Relaxed structures: CdS0.375Se0.625/Hg0.375Mg0.625S on InP(110)

Each layer is strained to the substrate's lattice, and an alloy is one quasirandom cell.

A superlattice of the two layers (Cd32Hg12Mg20S44Se20), relaxed in r2SCAN:
128
Lattice="8.3226 0 0 0 11.77 0 0 0 33.3135" pbc="T T T"
Se 6.246 4.321 1.039
Cd 0.049 5.889 1.039
Cd 4.12 5.89 0.999
Cd 4.176 0.122 1.13
Cd 8.316 0.118 1.119
S 2.084 4.374 1.128
Se 2.088 10.291 1.063
Se 6.243 10.268 1.06
S 0.025 1.499 3.249
Se 4.138 7.272 3.245
S 4.142 1.505 3.256
Cd 6.247 2.931 3.297
Cd 2.082 3.002 3.269
Se 0.032 7.277 3.278
Cd 6.246 8.823 3.253
Cd 2.086 8.91 3.311
Cd 0.06 0.066 5.342
Cd 4.105 0.07 5.349
S 2.083 4.342 5.428
S 6.242 4.347 5.402
Cd 0.003 5.788 5.436
Cd 4.159 5.792 5.412
S 2.084 10.32 5.408
Se 6.242 10.314 5.41
Cd 6.241 3.005 7.547
Cd 2.083 8.942 7.539
Se 0.023 1.455 7.583
Se 4.14 1.452 7.594
Cd 2.083 3.07 7.62
Se 0.025 7.3 7.591
Se 4.138 7.296 7.577
Cd 6.241 8.867 7.611
S 2.081 4.347 9.808
Se 6.241 4.336 9.824
Cd 0.058 5.862 9.79
Cd 4.103 5.864 9.782
Se 2.081 10.284 9.821
Se 6.241 10.302 9.818
Cd 0.006 0.12 9.853
Cd 4.155 0.121 9.869
S 0.021 1.504 11.976
S 4.137 1.505 11.994
Cd 2.078 2.99 11.957
Se 0.026 7.269 12.003
Se 4.133 7.268 12
Cd 6.24 8.812 11.981
Cd 6.241 2.918 12.061
Cd 2.081 8.896 12.066
Cd 0.056 0.072 14.061
Cd 4.101 0.087 14.09
S 2.076 4.323 14.127
S 2.082 10.33 14.149
Se 6.236 10.327 14.125
S 6.24 4.32 14.187
Cd 4.158 5.766 14.153
Cd 8.319 5.776 14.163
Se 0.006 1.441 16.315
Cd 2.098 3.032 16.309
Se 4.14 7.321 16.284
Se 0.012 7.359 16.271
Cd 6.224 8.917 16.35
Cd 2.09 8.982 16.308
Se 4.148 1.391 16.385
Cd 6.219 3.008 16.361
S 2.085 4.414 18.425
S 6.236 4.36 18.516
Hg 4.175 5.914 18.538
Hg 8.305 5.882 18.487
S 2.156 10.292 18.494
S 6.135 10.271 18.496
Mg 4.154 11.716 18.491
Hg 8.294 11.677 18.497
Hg 2.115 2.8 20.431
S 8.317 7.552 20.442
S 4.269 1.393 20.463
Mg 6.232 2.902 20.477
Mg 2.097 8.84 20.471
Mg 6.223 8.838 20.474
S 8.242 1.472 20.552
S 4.163 7.479 20.567
S 6.149 4.402 22.433
S 2.147 4.507 22.401
Mg 4.176 5.9 22.443
Hg 8.286 5.87 22.423
S 6.247 10.324 22.433
S 2.092 10.353 22.429
Mg 4.183 11.702 22.436
Mg 8.32 11.689 22.445
S 8.245 1.464 24.348
S 4.161 7.466 24.331
S 4.267 1.401 24.405
Hg 2.113 2.822 24.366
Mg 6.237 2.912 24.39
S 8.317 7.548 24.407
Mg 2.098 8.85 24.386
Mg 6.219 8.838 24.387
S 6.242 4.333 26.388
S 2.086 4.419 26.403
Hg 4.181 5.926 26.401
Hg 8.304 5.896 26.397
S 6.117 10.239 26.392
S 2.16 10.281 26.389
Mg 4.158 11.738 26.392
Hg 8.278 11.655 26.406
S 4.268 1.385 28.389
Hg 2.113 2.803 28.424
Mg 6.235 2.902 28.378
S 8.314 7.553 28.384
Mg 6.218 8.844 28.397
Mg 2.096 8.85 28.387
S 8.241 1.45 28.476
S 4.161 7.473 28.469
S 6.15 4.408 30.32
Mg 4.177 5.902 30.35
S 2.143 4.523 30.369
Hg 8.278 5.879 30.37
S 2.092 10.337 30.356
S 6.246 10.308 30.369
Mg 4.18 11.688 30.368
Mg 8.321 11.679 30.389
Mg 6.248 2.886 32.247
S 4.251 1.46 32.271
S 8.257 1.477 32.277
S 4.16 7.424 32.276
Mg 2.104 8.801 32.281
Mg 6.228 8.782 32.294
Hg 2.1 2.863 32.35
S 0.01 7.5 32.385
